Relaxed structures from a DFT study of CH3C(CH3)NH2 adsorbed on Rh(111)

They can include metastable forms and reference structures, such as a clean host or a free molecule. Learned potentials proposed many of the starting structures, and made any amorphous part.

A slab (C3H8NRh64), relaxed in rev-vdW-DF2 with the first 32 atoms held:
76
Lattice="10.7803 0 0 -5.3901 9.336 0 0 0 22.5" pbc="T T F"
Rh 0 1.556 6
Rh 2.695 1.556 6
Rh 5.39 1.556 6
Rh 8.085 1.556 6
Rh -1.347 3.89 6
Rh 1.347 3.89 6
Rh 4.043 3.89 6
Rh 6.738 3.89 6
Rh -2.695 6.224 6
Rh 0 6.224 6
Rh 2.695 6.224 6
Rh 5.39 6.224 6
Rh -4.043 8.558 6
Rh -1.348 8.558 6
Rh 1.348 8.558 6
Rh 4.043 8.558 6
Rh 1.347 0.778 8.2
Rh 4.043 0.778 8.2
Rh 6.738 0.778 8.2
Rh 9.433 0.778 8.2
Rh 0 3.112 8.2
Rh 2.695 3.112 8.2
Rh 5.39 3.112 8.2
Rh 8.085 3.112 8.2
Rh -1.347 5.446 8.2
Rh 1.347 5.446 8.2
Rh 4.043 5.446 8.2
Rh 6.738 5.446 8.2
Rh -2.695 7.78 8.2
Rh 0 7.78 8.2
Rh 2.695 7.78 8.2
Rh 5.39 7.78 8.2
Rh 2.697 0.006 10.361
Rh 10.77 0.001 10.361
Rh 1.348 2.343 10.365
Rh 4.038 2.34 10.371
Rh 6.73 2.333 10.366
Rh 9.425 2.335 10.363
Rh 0 4.672 10.358
Rh 2.689 4.689 10.382
Rh 5.38 4.674 10.364
Rh 8.077 4.672 10.364
Rh -1.348 7.007 10.363
Rh 1.348 7.001 10.376
Rh 4.022 6.998 10.374
Rh 6.726 7.007 10.366
Rh 0.012 9.328 10.398
Rh 2.682 9.33 10.378
Rh -0.002 1.568 12.533
Rh 2.687 1.564 12.533
Rh 5.375 1.577 12.536
Rh 8.081 1.574 12.527
Rh -1.36 3.888 12.528
Rh 1.339 3.894 12.522
Rh 4.033 3.907 12.536
Rh 6.729 3.895 12.532
Rh -2.713 6.23 12.53
Rh -0.046 6.213 12.51
Rh 5.388 6.223 12.528
Rh -4.046 8.569 12.527
Rh -1.376 8.567 12.532
Rh 4.069 8.58 12.509
Rh 1.343 8.554 12.621
Rh 2.672 6.252 12.71
C 2.352 6.791 14.737
N 1.611 8.083 14.664
H 0.495 5.655 14.994
H 4.267 7.822 15.003
H 0.677 8.028 15.084
H 2.129 8.86 15.091
H 1.973 4.765 15.418
H 4.29 6.096 15.425
C 1.496 5.755 15.452
C 3.675 7.006 15.458
H 1.364 6.04 16.516
H 3.49 7.262 16.522

A slab (C3H8NRh64), relaxed in rev-vdW-DF2 with the first 32 atoms held:
76
Lattice="10.7803 0 0 -5.3901 9.336 0 0 0 22.5" pbc="T T F"
Rh 0 1.556 6
Rh 2.695 1.556 6
Rh 5.39 1.556 6
Rh 8.085 1.556 6
Rh -1.347 3.89 6
Rh 1.347 3.89 6
Rh 4.043 3.89 6
Rh 6.738 3.89 6
Rh -2.695 6.224 6
Rh 0 6.224 6
Rh 2.695 6.224 6
Rh 5.39 6.224 6
Rh -4.043 8.558 6
Rh -1.348 8.558 6
Rh 1.348 8.558 6
Rh 4.043 8.558 6
Rh 1.347 0.778 8.2
Rh 4.043 0.778 8.2
Rh 6.738 0.778 8.2
Rh 9.433 0.778 8.2
Rh 0 3.112 8.2
Rh 2.695 3.112 8.2
Rh 5.39 3.112 8.2
Rh 8.085 3.112 8.2
Rh -1.347 5.446 8.2
Rh 1.347 5.446 8.2
Rh 4.043 5.446 8.2
Rh 6.738 5.446 8.2
Rh -2.695 7.78 8.2
Rh 0 7.78 8.2
Rh 2.695 7.78 8.2
Rh 5.39 7.78 8.2
Rh 2.685 0.006 10.358
Rh 5.384 0.004 10.361
Rh 8.084 0.004 10.36
Rh -0.005 0.053 10.435
Rh -1.346 2.336 10.381
Rh 1.334 2.334 10.383
Rh 4.033 2.337 10.363
Rh 6.738 2.337 10.361
Rh -0.004 4.668 10.356
Rh 2.689 4.665 10.36
Rh 5.385 4.671 10.362
Rh 8.081 4.665 10.358
Rh -1.354 7.005 10.362
Rh 1.341 7.004 10.362
Rh 4.041 7.014 10.364
Rh 6.727 7.014 10.366
Rh 2.713 1.552 12.523
Rh 5.38 1.559 12.531
Rh 8.049 1.555 12.524
Rh -1.371 3.909 12.511
Rh 1.349 3.909 12.508
Rh 4.035 3.892 12.531
Rh 6.725 3.893 12.532
Rh -2.698 6.218 12.528
Rh -0.011 6.227 12.532
Rh 2.682 6.218 12.53
Rh 5.382 6.216 12.531
Rh -4.026 8.525 12.525
Rh 4.012 8.528 12.52
Rh -1.349 8.556 12.529
Rh 1.33 8.555 12.526
Rh -0.007 1.506 12.891
C -0.032 0.919 14.934
N 0.013 2.326 14.853
H 2.134 0.77 15.142
H 8.575 0.905 15.12
H 0.89 2.814 15.056
H -0.831 2.87 15.055
H -4.123 8.551 15.196
H 3.953 8.637 15.194
C 1.215 0.276 15.493
C 9.459 0.358 15.484
H 1.185 0.315 16.6
H 9.48 0.404 16.591
